Relaxed crystal structures

Na3AlAs2 (Ibam), relaxed in HSEsol:
{"group": "Ibam", "cell": {"a": 6.883, "b": 13.519, "c": 6.152}, "sites": [["Na", "4a", 0, 0, 0.25], ["Na", "8j", 0.1892, 0.3108, 0], ["Al", "4b", 0.5, 0, 0.25], ["As", "8j", 0.2006, 0.6031, 0]]}

Al5As3S3 (Pmm2), relaxed in HSEsol:
{"group": "Pmm2", "cell": {"a": 3.858, "b": 11.551, "c": 5.543}, "sites": [["Al", "1a", 0, 0, 0], ["Al", "2g", 0, 0.3466, 0.0326], ["Al", "2h", 0.5, 0.1759, 0.5048], ["As", "1c", 0.5, 0, 0.2629], ["As", "2g", 0, 0.1783, 0.7653], ["S", "1b", 0, 0.5, 0.8052], ["S", "2h", 0.5, 0.338, 0.2708]]}

Al5As3S3 (Cm), relaxed in HSEsol:
{"group": "Cm", "cell": {"a": 6.614, "b": 11.57, "c": 6.731, "beta": 109.96}, "sites": [["Al", "4b", 0, 0.3366, 0], ["Al", "2a", 0.4878, 0, 0.5358], ["Al", "4b", 0.5001, 0.3378, 0.5321], ["S", "2a", 0.1167, 0, 0.4105], ["As", "4b", 0.111, 0.3318, 0.3868], ["As", "2a", 0.6682, 0, 0.9073], ["S", "4b", 0.6288, 0.3307, 0.8924]]}

Al2S3 (Cc), no spin, relaxed in HSEsol:
{"group": "Cc", "cell": {"a": 6.352, "b": 11.145, "c": 6.305, "beta": 108.67}, "sites": [["Al", "4a", -0.0319, 0.4158, -0.0032], ["Al", "4a", 0, 0.7534, 0], ["S", "4a", 0.1082, 0.0887, 0.3615], ["S", "4a", 0.1157, 0.42, 0.3777], ["S", "4a", 0.1184, 0.7484, 0.3819]]}
